Relaxed surfaces of NiPdGe (P4/nmm)

Miller indices refer to the conventional cell with roughly a = 3.6 Å, c = 6.2 Å. A slab's termination, or an adsorbate's site, needn't be the most stable one. Unless it was free, the lattice is the bulk crystal's, which may come from another functional.

A (001) slab (4 Ge, 4 Ni and 4 Pd atoms), relaxed in RPBE:
12
Lattice="3.6724 0 0 0 3.6724 0 0 0 25.1943" pbc="T T F"
Pd 0.918 0.918 7.336
Ge 2.754 2.754 7.767
Ni 2.754 0.918 9.421
Ni 0.918 2.754 9.421
Ge 0.918 0.918 10.973
Pd 2.754 2.754 11.712
Pd 0.918 0.918 13.483
Ge 2.754 2.754 14.221
Ni 2.754 0.918 15.774
Ni 0.918 2.754 15.774
Ge 0.918 0.918 17.427
Pd 2.754 2.754 17.859

A (001) slab with H added as an adsorbate (8 Ge, 1 H, 8 Ni and 8 Pd atoms), relaxed in RPBE with the first 16 atoms held:
25
Lattice="3.6724 3.6724 0 -3.6724 3.6724 0 0 0 25.1943" pbc="T T F"
Pd 0.918 0.918 6.086
Pd 0.918 4.59 6.086
Ge -0.918 2.754 6.517
Ge 2.754 2.754 6.517
Ni -0.918 0.918 8.171
Ni -2.754 2.754 8.171
Ni 0.918 2.754 8.171
Ni -0.918 4.59 8.171
Ge 0.918 0.918 9.723
Ge 0.918 4.59 9.723
Pd -0.918 2.754 10.462
Pd 2.754 2.754 10.462
Pd 0.918 0.918 12.233
Pd 0.918 4.59 12.233
Ge -0.918 2.754 12.971
Ge 2.754 2.754 12.971
Ni -0.918 0.926 14.522
Ni -2.746 2.754 14.521
Ni 0.91 2.754 14.521
Ni -0.918 4.583 14.521
Ge 0.918 0.918 16.188
Ge 0.919 4.59 16.188
Pd -0.918 6.426 16.578
Pd -0.918 2.755 16.721
H -0.918 2.761 18.337

A (001) slab with S added as an adsorbate (8 Ge, 8 Ni, 8 Pd and 1 S atoms), relaxed in RPBE with the first 16 atoms held:
25
Lattice="3.6724 3.6724 0 -3.6724 3.6724 0 0 0 25.1943" pbc="T T F"
Pd 0.918 0.918 6.086
Pd 0.918 4.59 6.086
Ge -0.918 2.754 6.517
Ge 2.754 2.754 6.517
Ni -0.918 0.918 8.171
Ni -2.754 2.754 8.171
Ni 0.918 2.754 8.171
Ni -0.918 4.59 8.171
Ge 0.918 0.918 9.723
Ge 0.918 4.59 9.723
Pd -0.918 2.754 10.462
Pd 2.754 2.754 10.462
Pd 0.918 0.918 12.233
Pd 0.918 4.59 12.233
Ge -0.918 2.754 12.971
Ge 2.754 2.754 12.971
Ni -0.914 0.918 14.516
Ni 0.914 2.739 14.523
Ni -2.759 2.769 14.523
Ni -0.951 4.59 14.529
Ge 0.851 4.59 16.056
Ge -2.734 4.59 16.189
Pd -0.887 2.744 16.68
Pd -0.887 6.437 16.68
S 1.711 4.59 18.142

A (001) slab with S added as an adsorbate (8 Ge, 8 Ni, 8 Pd and 1 S atoms), relaxed in RPBE with the first 16 atoms held:
25
Lattice="3.6724 3.6724 0 -3.6724 3.6724 0 0 0 25.1943" pbc="T T F"
Pd 0.918 0.918 6.086
Pd 0.918 4.59 6.086
Ge -0.918 2.754 6.517
Ge 2.754 2.754 6.517
Ni -0.918 0.918 8.171
Ni -2.754 2.754 8.171
Ni 0.918 2.754 8.171
Ni -0.918 4.59 8.171
Ge 0.918 0.918 9.723
Ge 0.918 4.59 9.723
Pd -0.918 2.754 10.462
Pd 2.754 2.754 10.462
Pd 0.918 0.918 12.233
Pd 0.918 4.59 12.233
Ge -0.918 2.754 12.971
Ge 2.754 2.754 12.971
Ni 0.919 2.783 14.524
Ni -0.889 4.592 14.524
Ni 2.743 4.595 14.524
Ni 0.923 6.416 14.524
Ge 0.957 0.957 16.038
Ge 0.908 4.581 16.184
Pd -0.932 2.741 16.695
Pd 2.739 2.739 16.686
S 0.511 0.511 18.18

A (001) slab with S added as an adsorbate (8 Ge, 8 Ni, 8 Pd and 1 S atoms), relaxed in RPBE with the first 16 atoms held:
25
Lattice="3.6724 3.6724 0 -3.6724 3.6724 0 0 0 25.1943" pbc="T T F"
Pd 0.918 0.918 6.086
Pd 0.918 4.59 6.086
Ge -0.918 2.754 6.517
Ge 2.754 2.754 6.517
Ni -0.918 0.918 8.171
Ni -2.754 2.754 8.171
Ni 0.918 2.754 8.171
Ni -0.918 4.59 8.171
Ge 0.918 0.918 9.723
Ge 0.918 4.59 9.723
Pd -0.918 2.754 10.462
Pd 2.754 2.754 10.462
Pd 0.918 0.918 12.233
Pd 0.918 4.59 12.233
Ge -0.918 2.754 12.971
Ge 2.754 2.754 12.971
Ni 0.918 2.78 14.526
Ni -0.892 4.59 14.526
Ni 2.729 4.59 14.526
Ni 0.918 6.401 14.526
Ge 0.918 0.918 16.009
Ge 0.918 4.59 16.188
Pd -0.918 2.754 16.706
Pd 2.754 2.754 16.706
S 0.918 0.918 18.215
